Relaxed point defects in KGaAs4 (Pnma)

Each is one defect in a periodic cell, named by the atoms that it adds and removes. Nearby atoms may have rearranged, and its site needn't be the most stable one. Unless it was free, the lattice is the bulk crystal's, which may come from another functional.

One interstitial Ga atom (As48Ga13K12, charge +2, atomic moments summing to 0.6 μB), relaxed in r2SCAN:
73
Lattice="9.8199 0 0 0 11.3372 0 0 0 16.6775" pbc="T T T"
K 5.862 10.391 0.415
As 9.422 0.863 0.927
As 9.473 4.72 0.917
As 9.426 8.574 0.919
K 6.627 2.817 1.021
K 6.627 6.628 1.019
As 3.168 2.824 1.751
As 3.176 6.639 1.756
As 3.072 10.397 1.799
Ga 1.679 0.966 2.311
Ga 1.736 4.736 2.29
Ga 1.677 8.495 2.311
Ga 7.909 10.407 2.622
As 5.874 0.836 3.704
As 5.844 4.719 3.683
As 5.881 8.588 3.7
As 4.244 2.828 3.951
As 4.246 6.626 3.957
As 4.187 10.391 3.999
As 9.145 2.84 4.305
As 9.142 6.621 4.301
As 0.938 4.721 4.623
As 1.054 1.045 4.693
As 1.046 8.394 4.686
As 9.384 10.402 4.655
Ga 6.634 4.73 6.029
Ga 6.656 0.937 6.069
Ga 6.656 8.51 6.07
As 8.106 2.843 6.516
As 8.114 6.613 6.517
As 8.104 10.392 6.707
K 1.76 2.865 7.337
K 1.761 6.576 7.337
K 1.824 10.384 7.345
As 4.618 0.942 7.488
As 4.621 4.719 7.477
As 4.622 8.494 7.492
As 5.214 2.832 9.007
As 5.217 6.598 9.012
As 5.209 10.387 9.019
K 8.041 4.721 9.516
K 8.04 0.97 9.564
K 8.04 8.476 9.564
As 1.74 0.945 10.158
As 1.74 4.715 10.155
As 1.745 8.495 10.162
Ga 3.244 2.833 10.526
Ga 3.243 6.6 10.524
Ga 3.235 10.393 10.554
As 9.081 2.862 12.168
As 9.082 6.599 12.167
As 9.065 10.398 12.15
As 0.858 0.935 12.44
As 0.893 4.714 12.444
As 0.86 8.493 12.442
As 5.721 0.946 12.484
As 5.722 4.715 12.538
As 5.72 8.482 12.48
As 4.107 2.843 12.825
As 4.107 6.617 12.821
As 4.132 10.398 12.843
Ga 8.141 2.876 14.433
Ga 8.134 6.583 14.429
Ga 8.113 10.402 14.41
As 6.646 0.987 14.736
As 6.648 8.473 14.73
As 6.612 4.727 14.818
K 2.947 0.988 15.377
K 2.947 8.466 15.377
K 3.078 4.726 15.469
As 0.193 10.388 16.025
As 0.172 2.827 16.079
As 0.17 6.611 16.069

One interstitial Ga atom (As48Ga13K12, charge -2, atomic moments summing to 0.5 μB), loosely relaxed in r2SCAN:
73
Lattice="9.8199 0 0 0 11.3372 0 0 0 16.6775" pbc="T T T"
As 9.536 0.924 0.712
As 9.415 4.78 0.868
As 9.44 8.525 0.858
K 6.498 6.567 1.043
K 6.725 2.842 1.199
K 6.726 10.413 1.169
As 3.289 10.452 1.722
As 3.164 2.888 1.78
As 3.133 6.655 1.803
Ga 1.718 0.952 2.188
Ga 1.647 4.765 2.246
Ga 1.728 8.623 2.212
Ga 8.799 7.884 3.211
As 5.744 0.992 3.791
As 5.817 8.435 3.753
As 5.6 4.686 3.851
As 4.18 10.422 4.009
As 3.983 2.778 4.085
As 4.045 6.631 4.081
As 8.54 5.698 4.247
As 9.267 2.761 4.302
As 9.21 10.499 4.277
As 0.954 8.638 4.541
As 1.102 0.962 4.598
As 0.931 4.696 4.596
Ga 6.701 8.454 6.044
Ga 6.653 0.919 6.086
Ga 6.526 4.648 6.15
As 8.139 2.806 6.518
As 8.08 6.504 6.532
As 8.151 10.373 6.509
K 1.764 6.661 7.132
K 1.783 2.833 7.216
K 1.865 10.387 7.169
As 4.663 0.946 7.587
As 4.685 8.48 7.553
As 4.557 4.688 7.657
As 5.231 6.593 9.122
As 5.24 10.372 9.104
As 5.218 2.813 9.164
K 8.08 0.953 9.414
K 8.076 8.488 9.423
K 8.056 4.706 9.474
As 1.719 0.954 10.064
As 1.735 8.509 10.126
As 1.729 4.748 10.153
Ga 3.186 2.824 10.582
Ga 3.23 6.636 10.59
Ga 3.215 10.42 10.552
As 8.958 10.423 12.046
As 8.993 2.846 12.143
As 8.965 6.63 12.147
As 0.793 0.921 12.394
As 0.787 4.732 12.426
As 0.757 8.525 12.382
As 5.653 0.99 12.61
As 5.657 4.748 12.605
As 5.699 8.543 12.625
As 4.016 2.887 12.909
As 4.064 6.676 12.919
As 4.046 10.436 12.888
Ga 8.197 10.491 14.412
Ga 8.147 2.84 14.47
Ga 8.116 6.651 14.481
As 6.616 0.976 14.855
As 6.626 4.735 14.852
As 6.676 8.587 14.878
K 3.022 4.798 15.538
K 2.925 8.607 15.521
As 0.48 10.922 15.506
K 3.286 1.081 15.594
As 0.257 2.879 16.013
As 0.201 6.626 16.061

One interstitial As atom (As49Ga12K12, charge +1), loosely relaxed in r2SCAN:
73
Lattice="9.8199 0 0 0 11.3372 0 0 0 16.6775" pbc="T T T"
K 5.901 10.395 0.562
K 6.573 2.839 1.008
As 9.333 4.753 1.028
K 6.556 6.608 1.005
As 9.248 0.794 1.112
As 9.273 8.619 1.113
As 3.062 2.836 1.76
As 3.102 6.622 1.763
As 3.019 10.393 1.78
Ga 1.602 0.949 2.291
Ga 1.63 4.739 2.29
Ga 1.628 8.489 2.313
As 8.253 10.362 2.551
As 5.776 8.497 3.648
As 5.704 0.971 3.67
As 5.708 4.706 3.71
As 4.048 2.842 4.022
As 4.123 6.612 4.008
As 4.142 10.392 3.987
As 9.168 2.845 4.33
As 9.14 6.635 4.322
As 1.097 1.064 4.697
As 0.942 4.736 4.66
As 1.082 8.375 4.713
As 9.479 10.399 4.663
Ga 6.599 0.978 5.985
Ga 6.611 4.726 6.016
Ga 6.604 8.487 5.988
As 8.09 2.836 6.517
As 8.082 6.624 6.514
As 8.026 10.402 6.582
K 1.808 2.863 7.322
K 1.811 6.584 7.329
K 1.896 10.391 7.351
As 4.647 0.95 7.523
As 4.648 4.723 7.53
As 4.646 8.503 7.515
As 5.268 2.829 9.049
As 5.271 6.619 9.041
As 5.27 10.389 9.045
K 8.081 0.95 9.529
K 8.083 4.722 9.463
K 8.085 8.507 9.525
As 1.796 4.72 10.081
As 1.78 0.928 10.155
As 1.78 8.52 10.155
Ga 3.275 2.825 10.529
Ga 3.276 6.62 10.522
Ga 3.301 10.393 10.584
As 9.096 2.858 12.1
As 9.079 6.594 12.086
As 9.065 10.401 12.183
As 0.869 0.937 12.426
As 0.914 4.717 12.351
As 0.853 8.481 12.419
As 5.767 0.951 12.54
As 5.686 4.712 12.51
As 5.774 8.469 12.538
As 4.102 2.821 12.842
As 4.106 6.639 12.834
As 4.185 10.393 12.895
Ga 8.176 2.93 14.383
Ga 8.184 6.51 14.377
Ga 8.162 10.395 14.479
As 6.719 1.005 14.798
As 6.594 4.722 14.761
As 6.734 8.436 14.795
K 2.814 1.02 15.399
K 2.802 8.428 15.392
K 3.388 4.723 15.507
As 0.308 3.452 15.808
As 0.337 5.954 15.759
As 0.147 10.388 16.18

One interstitial As atom (As49Ga12K12, charge +3), loosely relaxed in r2SCAN:
73
Lattice="9.8199 0 0 0 11.3372 0 0 0 16.6775" pbc="T T T"
K 5.911 10.495 0.422
As 9.488 4.733 0.95
As 9.42 0.904 0.966
K 6.596 2.846 0.982
K 6.588 6.623 0.988
As 9.481 8.634 1.028
As 3.163 2.796 1.745
As 3.177 6.595 1.727
As 3.113 10.377 1.787
Ga 1.698 0.929 2.307
Ga 1.754 4.689 2.324
Ga 1.764 8.467 2.359
As 7.897 10.209 2.676
As 5.905 0.867 3.686
As 5.832 4.674 3.674
As 6.013 8.594 3.675
As 4.238 2.766 3.949
As 4.283 6.561 3.89
As 4.274 10.368 3.971
As 9.144 2.828 4.308
As 9.16 6.574 4.307
As 0.969 4.683 4.648
As 9.371 10.339 4.644
As 1.008 0.998 4.661
As 1.048 8.356 4.693
Ga 6.625 4.716 6.023
Ga 6.647 0.957 6.06
Ga 6.658 8.485 6.09
As 8.111 2.839 6.518
As 8.117 6.59 6.511
As 8.077 10.39 6.661
K 1.75 2.848 7.348
K 1.738 6.571 7.374
K 1.839 10.385 7.362
As 4.619 0.95 7.468
As 4.612 4.731 7.46
As 4.608 8.489 7.465
As 5.206 2.843 8.989
As 5.218 6.606 8.994
As 5.212 10.386 8.998
K 8.039 4.731 9.536
K 8.031 0.973 9.585
K 8.036 8.483 9.599
As 1.733 0.957 10.154
As 1.739 4.729 10.162
As 1.74 8.51 10.167
Ga 3.245 2.841 10.516
Ga 3.247 6.619 10.513
Ga 3.241 10.409 10.527
As 9.098 2.874 12.168
As 9.1 6.614 12.206
As 9.09 10.406 12.18
As 0.876 0.95 12.444
As 5.723 0.965 12.454
As 0.907 4.722 12.457
As 5.712 4.733 12.518
As 0.883 8.503 12.457
As 5.707 8.506 12.476
As 4.11 2.856 12.811
As 4.1 6.637 12.81
As 4.127 10.425 12.822
Ga 8.127 2.907 14.405
Ga 8.082 6.602 14.435
Ga 8.088 10.417 14.41
As 6.637 1.015 14.712
As 6.613 8.502 14.74
As 6.581 4.734 14.806
K 2.921 1.006 15.351
K 3.032 4.746 15.433
K 2.946 8.499 15.355
As 0.126 2.85 16.106
As 0.061 6.67 16.142
As 0.151 10.415 16.073

One interstitial As atom (As49Ga12K12, charge -1), loosely relaxed in r2SCAN:
73
Lattice="9.8199 0 0 0 11.3372 0 0 0 16.6775" pbc="T T T"
K 6.083 10.476 0.624
As 9.46 4.721 0.767
As 9.308 0.897 0.894
As 9.32 8.492 0.902
K 6.636 2.863 1.131
K 6.612 6.592 1.148
As 3.115 2.804 1.774
As 3.138 6.64 1.762
As 3.062 10.391 1.785
Ga 1.586 0.938 2.238
Ga 1.672 4.733 2.201
Ga 1.607 8.493 2.25
As 7.989 10.062 2.914
As 5.768 0.918 3.701
As 5.885 8.587 3.685
As 5.567 4.702 3.77
As 4.149 10.412 4.009
As 3.967 2.78 4.087
As 4.03 6.588 4.058
As 9.234 2.873 4.285
As 9.172 6.682 4.26
As 1.016 4.78 4.58
As 1.14 1.128 4.66
As 1.103 8.391 4.677
As 9.441 10.414 4.671
Ga 6.681 0.944 6.008
Ga 6.631 4.737 5.989
Ga 6.693 8.535 6.024
As 8.131 2.858 6.48
As 8.129 6.62 6.478
As 8.127 10.412 6.712
K 1.833 2.899 7.252
K 1.85 6.584 7.262
K 1.916 10.415 7.268
As 4.688 0.97 7.527
As 4.685 4.733 7.547
As 4.681 8.508 7.514
As 5.263 2.843 9.084
As 5.26 6.629 9.072
As 5.244 10.399 9.064
K 8.086 4.734 9.416
K 8.065 0.978 9.499
K 8.065 8.501 9.496
As 1.745 0.951 10.128
As 1.752 4.724 10.103
As 1.747 8.503 10.124
Ga 3.249 2.841 10.534
Ga 3.249 6.611 10.532
Ga 3.242 10.396 10.54
As 9.032 2.862 12.114
As 9.023 6.612 12.097
As 9.024 10.403 12.129
As 0.825 0.946 12.402
As 0.841 4.728 12.386
As 0.821 8.49 12.394
As 5.692 0.937 12.508
As 5.702 8.478 12.535
As 5.707 4.707 12.57
As 4.079 2.838 12.853
As 4.08 6.612 12.852
As 4.09 10.391 12.854
Ga 8.171 2.852 14.429
Ga 8.189 6.582 14.428
Ga 8.13 10.391 14.434
As 6.638 0.974 14.749
As 6.647 4.722 14.829
As 6.653 8.466 14.781
K 2.958 0.946 15.447
K 3.096 4.695 15.516
K 2.98 8.472 15.463
As 0.314 6.521 15.908
As 0.255 2.814 15.982
As 0.165 10.376 16.075

One interstitial As atom (As49Ga12K12, charge -3), loosely relaxed in r2SCAN:
73
Lattice="9.8199 0 0 0 11.3372 0 0 0 16.6775" pbc="T T T"
As 9.551 4.716 0.67
K 6.135 10.377 0.747
As 9.332 0.904 0.991
K 6.706 2.838 1.105
K 6.737 6.563 1.115
As 9.279 8.635 1.104
As 3.234 6.604 1.71
As 3.177 2.818 1.774
As 3.054 10.384 1.785
Ga 1.706 4.736 2.195
Ga 1.63 0.965 2.293
Ga 1.66 8.433 2.269
As 8.274 10.388 2.903
As 5.785 0.924 3.7
As 5.798 4.676 3.694
As 5.88 8.554 3.655
As 4.181 6.562 3.998
As 4.177 10.375 3.997
As 4.105 2.856 4.053
As 9.145 6.657 4.228
As 9.159 2.789 4.256
As 0.859 4.752 4.529
As 1.245 8.091 4.639
As 1.139 1.201 4.682
As 9.633 10.366 4.828
Ga 6.641 0.943 6.016
Ga 6.663 4.741 5.995
Ga 6.676 8.564 6.003
As 8.123 2.841 6.486
As 8.125 6.647 6.469
As 8.012 10.442 6.761
K 1.828 2.925 7.247
K 1.898 10.387 7.224
K 1.837 6.528 7.286
As 4.64 0.976 7.529
As 4.669 4.743 7.513
As 4.656 8.521 7.485
As 5.226 6.618 9.039
As 5.234 10.406 9.019
As 5.227 2.87 9.072
K 8.059 4.74 9.396
K 8.03 0.97 9.498
K 8.024 8.526 9.483
As 1.749 0.955 10.132
As 1.737 4.722 10.13
As 1.744 8.498 10.125
Ga 3.25 6.602 10.54
Ga 3.248 10.395 10.515
Ga 3.248 2.853 10.557
As 8.998 2.853 12.094
As 8.979 6.621 12.078
As 9.021 10.407 12.165
As 0.821 0.958 12.405
As 0.79 4.734 12.4
As 0.807 8.476 12.394
As 5.708 0.936 12.548
As 5.732 4.706 12.59
As 5.719 8.493 12.552
As 4.088 10.392 12.84
As 4.095 2.842 12.878
As 4.099 6.621 12.859
Ga 8.207 2.845 14.439
Ga 8.214 6.581 14.439
Ga 8.158 10.39 14.496
As 6.649 0.969 14.797
As 6.673 4.713 14.849
As 6.659 8.466 14.8
K 2.997 0.937 15.483
K 3.086 4.714 15.517
K 2.978 8.484 15.467
As 0.34 2.816 15.894
As 0.338 6.578 15.885
As 0.176 10.392 16.158

One interstitial As atom (As49Ga12K12, charge +2, atomic moments summing to 0.5 μB), loosely relaxed in r2SCAN:
73
Lattice="9.8199 0 0 0 11.3372 0 0 0 16.6775" pbc="T T T"
K 5.971 10.482 0.48
As 9.499 4.729 0.874
As 9.398 8.536 0.949
As 9.419 0.871 0.963
K 6.619 2.84 1.006
K 6.62 6.612 1.01
As 3.168 6.616 1.731
As 3.163 2.808 1.776
As 3.105 10.368 1.785
Ga 1.699 0.929 2.298
Ga 1.732 4.696 2.285
Ga 1.68 8.479 2.298
As 7.914 10.195 2.768
As 5.826 0.945 3.686
As 5.798 4.677 3.681
As 6.022 8.649 3.714
As 4.284 6.601 3.884
As 4.135 2.837 4.026
As 4.245 10.402 3.983
As 9.148 2.832 4.298
As 9.142 6.609 4.303
As 0.955 4.707 4.614
As 1.026 1.012 4.663
As 1.056 8.367 4.677
As 9.384 10.353 4.688
Ga 6.635 0.965 6.04
Ga 6.623 4.731 6.019
Ga 6.671 8.502 6.118
As 8.108 2.846 6.507
As 8.123 6.599 6.522
As 8.077 10.415 6.704
K 1.768 2.862 7.319
K 1.752 6.573 7.351
K 1.852 10.387 7.354
As 4.62 0.955 7.482
As 4.621 4.736 7.479
As 4.617 8.49 7.486
As 5.216 2.843 9.006
As 5.228 6.608 9.018
As 5.215 10.392 9.013
K 8.048 4.723 9.509
K 8.036 0.978 9.572
K 8.04 8.495 9.58
As 1.732 0.954 10.149
As 1.741 4.726 10.149
As 1.739 8.507 10.156
Ga 3.243 2.839 10.516
Ga 3.245 6.616 10.519
Ga 3.236 10.403 10.53
As 9.08 2.865 12.168
As 9.068 6.612 12.156
As 9.071 10.408 12.171
As 0.867 0.946 12.437
As 0.879 4.728 12.435
As 0.857 8.495 12.437
As 5.714 0.954 12.469
As 5.714 4.725 12.529
As 5.716 8.499 12.493
As 4.103 2.852 12.816
As 4.103 6.631 12.819
As 4.12 10.413 12.823
Ga 8.128 2.889 14.422
Ga 8.126 6.591 14.421
Ga 8.106 10.407 14.424
As 6.635 0.997 14.722
As 6.601 4.737 14.809
As 6.634 8.484 14.753
K 2.945 0.984 15.378
K 3.048 4.726 15.449
K 2.965 8.493 15.37
As 0.195 6.586 16.011
As 0.148 2.797 16.094
As 0.165 10.383 16.075

K in place of one Ga atom (As48Ga11K13, charge +2, atomic moments summing to 1.1 μB), relaxed in r2SCAN:
72
Lattice="9.8199 0 0 0 11.3372 0 0 0 16.6775" pbc="T T T"
As 9.441 0.948 0.703
As 9.469 4.767 0.734
As 9.427 8.465 0.719
K 6.698 2.88 1.045
K 6.604 6.588 1.003
K 6.694 10.341 1.043
As 3.526 3.591 1.69
As 3.545 9.508 1.722
As 3.385 6.732 1.769
Ga 1.548 4.789 2.298
Ga 1.462 8.446 2.314
K 2.193 0.877 2.556
As 5.727 0.915 3.638
As 5.973 4.769 3.828
As 6.035 8.399 3.84
As 4.234 3.011 3.985
As 4.292 10.169 4.013
As 4.329 6.626 4.082
As 8.937 2.908 4.234
As 8.909 10.423 4.329
As 8.974 6.641 4.396
As 0.797 4.737 4.627
As 0.768 8.532 4.648
As 0.434 1.001 5.084
Ga 6.488 0.936 6.025
Ga 6.621 4.802 6.196
Ga 6.62 8.422 6.224
As 8.022 2.804 6.504
As 7.976 10.405 6.588
As 8.182 6.603 6.71
K 1.761 2.912 7.349
K 1.768 6.611 7.272
K 1.732 10.344 7.341
As 4.518 0.946 7.511
As 4.597 4.735 7.58
As 4.571 8.474 7.567
As 5.174 10.405 9.039
As 5.181 2.802 9.054
As 5.186 6.609 9.112
K 8.042 0.942 9.494
K 8.012 4.697 9.545
K 8.006 8.517 9.549
As 1.717 0.938 10.157
As 1.721 4.72 10.164
As 1.715 8.501 10.154
Ga 3.212 2.826 10.562
Ga 3.199 6.612 10.571
Ga 3.214 10.389 10.556
As 9.02 2.821 12.118
As 9.009 6.611 12.095
As 9.024 10.401 12.113
As 0.817 0.929 12.43
As 0.797 4.708 12.423
As 0.799 8.485 12.418
As 5.707 0.939 12.543
As 5.709 4.705 12.539
As 5.706 8.502 12.535
As 4.092 2.837 12.849
As 4.11 6.618 12.845
As 4.094 10.409 12.843
Ga 8.076 2.829 14.372
Ga 8.113 6.613 14.373
Ga 8.08 10.386 14.367
As 6.613 0.936 14.823
As 6.626 4.732 14.811
As 6.618 8.489 14.811
K 3.056 8.495 15.312
K 3.109 0.964 15.43
K 3.075 4.758 15.357
As 0.227 2.817 15.936
As 0.28 6.618 15.868
As 0.229 10.413 15.936

K in place of one Ga atom (As48Ga11K13, charge -2), relaxed in r2SCAN:
72
Lattice="9.8199 0 0 0 11.3372 0 0 0 16.6775" pbc="T T T"
As 8.903 0.957 0.253
As 9.566 4.681 0.761
As 9.579 8.547 0.756
K 6.635 6.617 1.133
K 6.694 2.937 1.209
K 6.74 10.285 1.221
As 3.509 2.985 1.629
As 3.579 10.158 1.606
As 3.124 6.597 1.839
K 1.37 0.857 2.17
Ga 1.788 4.609 2.235
Ga 1.804 8.59 2.229
As 5.862 0.94 3.769
As 5.83 4.756 3.837
As 5.85 8.453 3.841
As 4.198 2.841 3.932
As 4.219 10.385 3.917
As 4.168 6.62 4.07
As 9.147 6.628 4.285
As 9.112 2.765 4.452
As 9.121 10.495 4.467
As 0.921 4.662 4.576
As 0.928 8.558 4.574
As 0.837 0.95 5.11
Ga 6.597 0.945 6.12
Ga 6.616 4.777 6.15
Ga 6.616 8.452 6.154
As 8.025 2.87 6.649
As 8.196 6.615 6.569
As 8.034 10.359 6.648
K 1.81 6.613 7.137
K 1.769 2.916 7.338
K 1.767 10.316 7.336
As 4.579 0.949 7.589
As 4.608 4.768 7.613
As 4.611 8.47 7.614
As 5.189 2.838 9.124
As 5.19 10.394 9.125
As 5.201 6.615 9.172
K 8.019 0.952 9.428
K 8.019 4.752 9.452
K 8.019 8.487 9.459
As 1.711 0.945 10.149
As 1.702 4.735 10.124
As 1.702 8.486 10.125
Ga 3.191 2.844 10.589
Ga 3.185 6.609 10.589
Ga 3.189 10.382 10.586
As 8.948 2.863 12.015
As 8.943 10.386 12.018
As 8.953 6.622 12.112
As 0.72 0.939 12.385
As 0.754 4.71 12.375
As 0.749 8.504 12.375
As 5.635 0.938 12.485
As 5.629 4.733 12.599
As 5.634 8.477 12.597
As 4.033 2.834 12.896
As 3.992 6.622 12.913
As 4.039 10.407 12.889
Ga 8.107 2.878 14.33
Ga 8.1 10.359 14.33
Ga 8.13 6.611 14.441
As 6.696 0.951 14.802
As 6.615 4.733 14.841
As 6.619 8.493 14.837
K 3.266 0.938 15.624
K 3.118 4.73 15.565
K 3.105 8.498 15.551
As 0.259 2.818 15.83
As 0.252 10.418 15.827
As 0.3 6.609 15.925

K in place of one Ga atom (As48Ga11K13, charge +1, atomic moments summing to 0.6 μB), relaxed in r2SCAN:
72
Lattice="9.8199 0 0 0 11.3372 0 0 0 16.6775" pbc="T T T"
As 9.444 4.773 0.751
As 9.443 8.444 0.75
As 9.349 0.942 0.871
K 6.598 6.603 1.042
K 6.697 2.889 1.086
K 6.703 10.324 1.094
As 3.586 3.789 1.734
As 3.588 9.442 1.747
As 3.41 6.638 1.815
K 2.517 0.947 2.001
Ga 1.497 4.796 2.331
Ga 1.491 8.44 2.339
As 5.694 0.931 3.655
As 6.016 4.761 3.864
As 6.035 8.427 3.867
As 4.233 3.048 4.019
As 4.254 10.182 4.028
As 4.374 6.618 4.126
As 8.945 2.83 4.313
As 8.94 10.435 4.322
As 8.943 6.626 4.426
As 0.712 0.942 4.543
As 0.758 4.714 4.648
As 0.746 8.509 4.652
Ga 6.509 0.949 6.042
Ga 6.641 4.753 6.234
Ga 6.645 8.464 6.241
As 8.032 2.792 6.592
As 8.022 10.438 6.596
As 8.158 6.607 6.742
K 1.676 2.814 7.235
K 1.678 10.409 7.23
K 1.754 6.61 7.265
As 4.505 0.946 7.498
As 4.562 4.733 7.556
As 4.561 8.49 7.553
As 5.151 2.807 9.036
As 5.148 10.413 9.034
As 5.155 6.61 9.095
K 7.996 0.946 9.536
K 7.99 4.694 9.558
K 7.988 8.532 9.557
As 1.69 0.939 10.15
As 1.695 4.72 10.156
As 1.688 8.508 10.156
Ga 3.189 2.829 10.531
Ga 3.191 10.392 10.538
Ga 3.178 6.617 10.567
As 8.993 6.614 12.116
As 8.996 2.824 12.162
As 9.001 10.404 12.163
As 0.799 0.933 12.426
As 0.786 4.71 12.425
As 0.786 8.487 12.43
As 5.717 4.713 12.546
As 5.72 8.493 12.544
As 5.716 0.935 12.564
As 4.098 2.846 12.815
As 4.104 6.62 12.844
As 4.1 10.391 12.823
Ga 8.109 6.615 14.403
Ga 8.101 2.823 14.452
Ga 8.105 10.394 14.452
As 6.62 4.73 14.827
As 6.614 8.495 14.829
As 6.594 0.936 14.86
K 3.029 0.948 15.233
K 3.053 4.74 15.342
K 3.055 8.492 15.345
As 0.286 6.609 15.883
As 0.234 2.78 16.032
As 0.236 10.438 16.038

K in place of one Ga atom (As48Ga11K13, charge -1, atomic moments summing to 0.6 μB), relaxed in r2SCAN:
72
Lattice="9.8199 0 0 0 11.3372 0 0 0 16.6775" pbc="T T T"
As 8.887 0.948 0.23
As 9.551 4.688 0.745
As 9.563 8.533 0.738
K 6.682 6.606 1.123
K 6.7 2.922 1.196
K 6.739 10.285 1.216
As 3.506 3.09 1.699
As 3.547 10.107 1.689
As 3.201 6.615 1.807
K 1.364 0.902 2.113
Ga 1.723 4.665 2.245
Ga 1.732 8.563 2.242
As 5.836 0.932 3.781
As 5.839 4.748 3.846
As 5.864 8.437 3.845
As 4.196 2.855 4.014
As 4.221 10.358 4.008
As 4.181 6.611 4.077
As 9.109 6.63 4.297
As 9.135 2.767 4.43
As 9.139 10.497 4.442
As 0.909 4.695 4.589
As 0.909 8.531 4.587
As 0.876 0.948 5.071
Ga 6.609 0.937 6.131
Ga 6.626 4.757 6.165
Ga 6.63 8.459 6.166
As 8.053 2.855 6.627
As 8.185 6.609 6.58
As 8.061 10.363 6.631
K 1.805 6.615 7.187
K 1.765 2.908 7.35
K 1.763 10.324 7.347
As 4.591 0.949 7.592
As 4.611 4.759 7.607
As 4.617 8.477 7.604
As 5.193 2.839 9.126
As 5.192 10.391 9.125
As 5.205 6.615 9.157
K 8.02 0.951 9.44
K 8.025 4.746 9.465
K 8.021 8.492 9.471
As 1.701 4.736 10.128
As 1.699 8.486 10.129
As 1.71 0.944 10.154
Ga 3.188 2.845 10.585
Ga 3.188 6.611 10.578
Ga 3.186 10.38 10.583
As 8.961 2.861 12.022
As 8.956 10.387 12.021
As 8.956 6.621 12.116
As 0.733 0.938 12.395
As 0.76 4.712 12.383
As 0.753 8.501 12.381
As 5.637 0.938 12.476
As 5.634 4.727 12.59
As 5.639 8.482 12.594
As 4.035 2.833 12.887
As 4.004 6.622 12.896
As 4.042 10.408 12.881
Ga 8.095 2.873 14.322
Ga 8.092 10.359 14.319
Ga 8.11 6.61 14.434
As 6.683 0.947 14.792
As 6.604 4.727 14.841
As 6.611 8.498 14.841
K 3.101 4.73 15.503
K 3.093 8.502 15.497
K 3.266 0.943 15.565
As 0.256 2.811 15.829
As 0.254 10.415 15.823
As 0.295 6.605 15.909

K in place of one Ga atom (As48Ga11K13, charge +3, atomic moments summing to 0.5 μB), relaxed in r2SCAN:
72
Lattice="9.8199 0 0 0 11.3372 0 0 0 16.6775" pbc="T T T"
As 9.449 0.946 0.699
As 9.481 4.757 0.734
As 9.396 8.465 0.706
K 6.657 2.851 0.979
K 6.596 6.569 0.966
K 6.68 10.335 1
As 3.426 3.316 1.679
As 3.524 9.507 1.722
As 3.352 6.851 1.776
Ga 1.607 4.754 2.234
Ga 1.403 8.483 2.308
K 1.952 0.723 2.858
As 5.721 0.863 3.636
As 5.878 4.704 3.761
As 6.027 8.346 3.841
As 4.167 2.916 3.975
As 8.934 3.118 4.049
As 4.299 10.123 4.018
As 4.272 6.614 4.083
As 9.002 6.702 4.366
As 8.763 10.453 4.411
As 0.838 4.821 4.576
As 0.741 8.638 4.658
As 0.09 1.205 5.266
Ga 6.402 0.822 6.026
Ga 6.531 4.928 6.096
Ga 6.565 8.347 6.234
As 8.189 2.56 6.358
As 8.215 6.538 6.682
As 7.898 10.317 6.68
K 1.783 6.607 7.283
K 1.835 2.939 7.355
K 1.689 10.357 7.378
As 4.487 0.915 7.542
As 4.638 4.677 7.617
As 4.543 8.421 7.592
As 5.174 10.363 9.039
As 5.218 2.745 9.078
As 5.206 6.57 9.135
K 8.029 0.883 9.595
K 8.04 4.655 9.562
K 8.011 8.469 9.603
As 1.724 0.927 10.155
As 1.727 4.698 10.163
As 1.73 8.473 10.155
Ga 3.218 2.811 10.577
Ga 3.205 6.58 10.593
Ga 3.211 10.37 10.567
As 9.042 2.801 12.127
As 9.028 6.579 12.1
As 9.053 10.37 12.125
As 0.838 0.908 12.439
As 0.819 4.682 12.434
As 0.818 8.45 12.422
As 5.707 0.922 12.539
As 5.717 4.687 12.531
As 5.708 8.486 12.529
As 4.098 10.396 12.845
As 4.1 2.821 12.858
As 4.121 6.596 12.857
Ga 8.085 2.815 14.37
Ga 8.12 6.6 14.368
Ga 8.085 10.364 14.364
As 6.624 0.918 14.808
As 6.635 4.718 14.8
As 6.618 8.47 14.803
K 3.037 8.494 15.274
K 3.101 4.751 15.39
K 3.126 0.959 15.496
As 0.232 2.813 15.931
As 0.28 6.615 15.872
As 0.23 10.407 15.936

K in place of one As atom (As47Ga12K13, charge +2), relaxed in r2SCAN:
72
Lattice="9.8199 0 0 0 11.3372 0 0 0 16.6775" pbc="T T T"
K 6.593 2.983 0.774
As 9.453 4.738 0.77
As 9.49 8.485 0.81
K 6.596 10.231 0.815
As 9.435 0.957 0.893
K 6.653 6.623 1.095
As 3.233 2.846 1.848
As 3.22 6.568 1.77
As 3.211 10.416 1.825
Ga 1.615 4.747 2.231
Ga 1.671 0.959 2.302
Ga 1.689 8.443 2.25
K 6.383 0.967 3.609
As 5.88 4.61 3.699
As 5.683 8.562 3.742
As 4.203 6.45 3.994
As 3.927 3.225 4.109
As 3.918 10.133 4.102
As 8.985 6.651 4.226
As 9.088 2.786 4.315
As 9.17 10.417 4.297
As 0.794 4.75 4.561
As 0.887 8.459 4.586
As 0.949 0.946 4.656
Ga 6.595 4.738 6.07
Ga 6.541 8.492 6.051
As 8.062 6.635 6.492
As 8.154 10.29 6.543
As 8.179 2.927 6.602
Ga 6.862 0.945 6.691
K 1.788 2.874 7.256
K 1.743 6.598 7.259
K 1.765 10.363 7.275
As 4.623 0.945 7.547
As 4.607 4.735 7.536
As 4.596 8.508 7.563
As 5.24 2.851 9.064
As 5.246 6.612 9.061
As 5.241 10.385 9.083
K 8.079 4.751 9.543
K 8.078 8.499 9.533
K 8.089 0.948 9.773
As 1.757 0.946 10.138
As 1.756 4.721 10.139
As 1.762 8.498 10.136
Ga 3.256 6.606 10.541
Ga 3.244 2.837 10.561
Ga 3.238 10.392 10.566
As 9.094 6.63 12.119
As 9.097 2.861 12.164
As 9.105 10.381 12.178
As 0.888 0.941 12.433
As 0.889 4.732 12.429
As 0.903 8.481 12.43
As 5.713 0.932 12.543
As 5.727 4.718 12.517
As 5.72 8.493 12.523
As 4.112 6.618 12.844
As 4.117 2.847 12.858
As 4.109 10.395 12.862
Ga 8.146 2.835 14.417
Ga 8.165 6.62 14.383
Ga 8.153 10.396 14.432
As 6.644 0.945 14.801
As 6.661 4.744 14.772
As 6.66 8.488 14.778
K 3.077 0.954 15.435
K 3.081 4.726 15.451
K 3.091 8.505 15.459
As 0.281 6.618 15.933
As 0.241 2.804 15.996
As 0.246 10.423 16.023
